Relaxed structures: Pm-3m NdZn(100) on Fm-3m Co(100)

1 cell of NdZn(100) on 2 of Co(100), with [001] along [001]; the film is strained by −4.1% and −4.1% in the plane and +6.5% along its normal. The learned potential PET-MAD placed the film on the substrate, for up to three pairs of terminations. DFT then relaxed up to 6 Å on each side of the interface, with the rest of the substrate held and the rest of the film rigid, and the same atoms of each slab alone.

The interface (14 Co, 4 Nd and 4 Zn atoms), relaxed in r2SCAN+rVV10:
22
Lattice="2.4765 2.4765 0 -2.4765 2.4765 0 0 0 40.32" pbc="T T F"
Co 0 0 7.302
Co 0 2.477 7.302
Co -1.238 1.238 9.053
Co 1.238 1.238 9.053
Co 0 0 10.805
Co 0 2.477 10.805
Co -1.238 1.238 12.556
Co 1.238 1.238 12.556
Co -0.001 2.476 14.3
Co 2.476 2.476 14.3
Co 1.237 3.714 16.03
Co 1.237 1.237 16.052
Co -0.002 2.475 17.756
Co 2.475 2.475 17.756
Zn 1.236 3.713 19.467
Nd 1.235 1.237 21.159
Zn 1.233 3.711 23.145
Nd 1.231 1.231 25.028
Zn 1.231 3.708 26.972
Nd -1.245 3.704 28.961
Zn 1.233 3.702 31.036
Nd -1.246 3.696 32.928

The strained slab of Pm-3m NdZn(100) alone (4 Nd and 4 Zn atoms), relaxed in r2SCAN+rVV10:
8
Lattice="2.4765 2.4765 0 -2.4765 2.4765 0 0 0 26.88" pbc="T T F"
Zn 1.233 3.708 6.761
Nd -1.244 3.708 8.643
Zn 1.233 3.709 10.561
Nd 1.232 1.232 12.452
Zn 1.232 3.708 14.396
Nd -1.244 3.705 16.385
Zn 1.234 3.702 18.46
Nd -1.245 3.696 20.352

The interface (14 Co, 4 Nd and 4 Zn atoms), relaxed in r2SCAN+rVV10:
22
Lattice="2.4765 2.4765 0 -2.4765 2.4765 0 0 0 40.32" pbc="T T F"
Co 0 0 6.868
Co 0 2.477 6.868
Co -1.238 1.238 8.619
Co 1.238 1.238 8.619
Co 0 0 10.37
Co 0 2.477 10.37
Co -1.238 1.238 12.121
Co 1.238 1.238 12.121
Co -0.003 2.475 13.863
Co 2.473 2.478 13.864
Co -1.221 3.715 15.6
Co 1.211 3.715 15.599
Co -0.008 0.056 17.317
Co -0.009 2.421 17.314
Nd 0.167 3.704 19.792
Zn 0.168 1.228 21.714
Nd 0.171 3.705 23.622
Zn 0.168 1.228 25.5
Nd 0.168 3.705 27.444
Zn 0.173 1.228 29.461
Nd 0.172 3.695 31.461
Zn 0.176 1.22 33.346

The strained slab of Pm-3m NdZn(100) alone (4 Nd and 4 Zn atoms), relaxed in r2SCAN+rVV10:
8
Lattice="2.4765 2.4765 0 -2.4765 2.4765 0 0 0 26.88" pbc="T T F"
Nd 0.155 3.704 6.974
Zn 0.155 1.228 8.734
Nd 0.155 3.704 10.655
Zn 0.155 1.228 12.504
Nd 0.155 3.705 14.448
Zn 0.161 1.228 16.465
Nd 0.159 3.695 18.465
Zn 0.163 1.22 20.35
